Relaxed crystal structures

MnB2 (R-3m), relaxed in r2SCAN:
{"group": "R-3m", "cell": {"a": 2.963, "c": 18.824}, "sites": [["Mn", "6c", 0, 0, 0.0733], ["B", "6c", 0, 0, 0.183], ["B", "6c", 0, 0, 0.3343]]}

CrB2 (P6/mmm), relaxed in PBEsol:
{"group": "P6/mmm", "cell": {"a": 2.939, "c": 2.997}, "sites": [["Cr", "1a", 0, 0, 0], ["B", "2d", "1/3", "2/3", 0.5]]}

CrB2 (P63/mmc), relaxed in r2SCAN:
{"group": "P6_3/mmc", "cell": {"a": 2.904, "c": 12.736}, "sites": [["Cr", "4f", "1/3", "2/3", 0.139], ["B", "4f", "1/3", "2/3", 0.975], ["B", "2b", 0, 0, 0.25], ["B", "2d", "1/3", "2/3", 0.75]]}

CrB2 (R-3m), relaxed in r2SCAN:
{"group": "R-3m", "cell": {"a": 2.924, "c": 28.31}, "sites": [["Cr", "3a", 0, 0, 0], ["Cr", "6c", 0, 0, 0.1044], ["B", "6c", 0, 0, 0.1778], ["B", "6c", 0, 0, 0.279], ["B", "6c", 0, 0, 0.3875]]}

CrB2 (R-3m), relaxed in r2SCAN:
{"group": "R-3m", "cell": {"a": 2.939, "c": 46.879}, "sites": [["Cr", "3a", 0, 0, 0], ["Cr", "6c", 0, 0, 0.0659], ["Cr", "6c", 0, 0, 0.129], ["B", "6c", 0, 0, 0.1733], ["B", "6c", 0, 0, 0.2346], ["B", "6c", 0, 0, 0.3004], ["B", "6c", 0, 0, 0.3663], ["B", "6c", 0, 0, 0.432]]}

CrB2 (P63/mmc), relaxed in r2SCAN:
{"group": "P6_3/mmc", "cell": {"a": 2.933, "c": 25.093}, "sites": [["Cr", "4f", "1/3", "2/3", 0.1883], ["Cr", "4f", "1/3", "2/3", 0.0703], ["B", "4f", "1/3", "2/3", 0.9875], ["B", "4e", 0, 0, 0.127], ["B", "4f", "1/3", "2/3", 0.6269], ["B", "2b", 0, 0, 0.25], ["B", "2d", "1/3", "2/3", 0.75]]}

CrB2 (I41/amd), relaxed in r2SCAN:
{"group": "I4_1/amd", "origin": 1, "cell": {"a": 3.012, "c": 10.281}, "sites": [["Cr", "4a", 0, 0, 0], ["B", "8e", 0, 0, 0.4168]]}

CrB2 (R-3m), relaxed in r2SCAN:
{"group": "R-3m", "cell": {"a": 2.944, "c": 56.1}, "sites": [["Cr", "6c", 0, 0, 0.0275], ["Cr", "6c", 0, 0, 0.0826], ["Cr", "6c", 0, 0, 0.1352], ["B", "6c", 0, 0, 0.1722], ["B", "6c", 0, 0, 0.2234], ["B", "6c", 0, 0, 0.2783], ["B", "6c", 0, 0, 0.3333], ["B", "6c", 0, 0, 0.3884], ["B", "6c", 0, 0, 0.4432]]}

FeB2 (I41/amd), relaxed in r2SCAN:
{"group": "I4_1/amd", "origin": 1, "cell": {"a": 3.045, "c": 10.248}, "sites": [["Fe", "4a", 0, 0, 0], ["B", "8e", 0, 0, 0.4167]]}

CrB2 (Cmmm), relaxed in r2SCAN:
{"group": "Cmmm", "cell": {"a": 3.026, "b": 15.425, "c": 2.999}, "sites": [["Cr", "2a", 0, 0, 0], ["Cr", "4j", 0, 0.1678, 0.5], ["B", "4j", 0, 0.4443, 0.5], ["B", "4i", 0, 0.3885, 0], ["B", "4i", 0, 0.2777, 0]]}
